Relaxed crystal structures

Na5V2N5 (C2/m), relaxed in revTPSS:
{"group": "C2/m", "cell": {"a": 11.141, "b": 3.198, "c": 8.834, "beta": 104.76}, "sites": [["Na", "2a", 0, 0, 0], ["Na", "4i", 0.1656, 0, 0.5853], ["Na", "4i", 0.2666, 0, 0.8746], ["V", "4i", 0.467, 0, 0.6961], ["N", "2d", 0, 0.5, 0.5], ["N", "4i", 0.1246, 0, 0.2903], ["N", "4i", 0.4003, 0, 0.155]]}
